Relaxed surfaces of Bi5AlGeO12 (C2)

Miller indices refer to the conventional cell with roughly a = 12.5 Å, b = 6.0 Å, c = 7.1 Å, beta = 106.5°. A slab's termination, or an adsorbate's site, needn't be the most stable one. Unless it was free, the lattice is the bulk crystal's, which may come from another functional.

A (100) slab (2 Al, 10 Bi, 2 Ge and 24 O atoms), relaxed in RPBE:
38
Lattice="6.1244 0 0 0 7.2536 0 0 0 25.1643" pbc="T T F"
Bi 0.049 7.25 7.448
Bi 0.032 3.626 7.455
O 1.387 1.789 7.668
O 4.7 1.797 7.678
O 4.63 5.398 8.048
O 1.509 5.42 8.052
O 6.102 0.478 9.544
Al 1.6 1.795 9.549
Ge 4.433 1.762 9.528
O 0.019 3.12 9.547
Bi 3.088 5.402 9.506
O 3.037 0.478 9.576
O 3.048 3.077 9.576
O 1.683 5.418 11.2
O 4.468 5.393 11.203
O 4.705 1.795 11.412
O 1.397 1.79 11.454
Bi 6.118 3.691 11.796
Bi 0.054 0.011 11.888
Bi 3.116 5.492 13.276
Bi 3.056 1.812 13.368
O 4.459 3.714 13.71
O 1.643 3.708 13.753
O 1.406 0.11 13.961
O 4.745 0.085 13.965
O 3.081 2.383 15.617
O 6.11 2.426 15.588
Ge 1.371 3.741 15.636
Al 4.662 3.708 15.616
O 3.04 5.025 15.62
O 6.099 5.025 15.589
Bi 0.026 0.101 15.658
O 1.568 0.105 17.116
O 4.571 0.083 17.112
O 1.638 3.707 17.486
O 4.449 3.714 17.496
Bi 3.094 1.877 17.709
Bi 3.111 5.507 17.716

A (100) slab with C added as an adsorbate (2 Al, 10 Bi, 1 C, 2 Ge and 24 O atoms), relaxed in RPBE with the first 25 atoms held:
39
Lattice="6.1244 0 0 0 7.2536 0 0 0 25.1643" pbc="T T F"
Bi 0.032 3.626 6.205
Bi 0.049 7.25 6.198
O 1.387 1.789 6.418
O 4.7 1.797 6.428
O 1.509 5.42 6.802
O 4.63 5.398 6.798
O 3.037 0.478 8.326
O 6.102 0.478 8.294
Al 1.6 1.795 8.299
Ge 4.433 1.762 8.278
O 0.019 3.12 8.297
O 3.048 3.077 8.326
Bi 3.088 5.402 8.256
O 1.683 5.418 9.95
O 4.468 5.393 9.953
O 1.397 1.79 10.204
O 4.705 1.795 10.162
Bi 6.118 3.691 10.546
Bi 0.054 0.011 10.638
Bi 3.116 5.492 12.026
Bi 3.056 1.812 12.118
O 1.643 3.708 12.503
O 4.459 3.714 12.46
O 1.406 0.11 12.711
O 4.745 0.085 12.715
Al 4.628 3.774 14.335
O 6.078 4.983 14.3
Bi 6.064 7.189 14.394
O 3.426 2.276 14.465
Ge 1.554 3.938 14.456
O 3.377 5.169 14.539
O 5.981 2.504 15.122
O 1.681 7.224 16.169
C 5.852 2.928 16.406
Bi 2.91 1.71 16.526
O 4.797 3.698 16.54
O 4.396 0.058 16.626
Bi 3.059 5.694 16.682
O 0.535 2.644 17.307
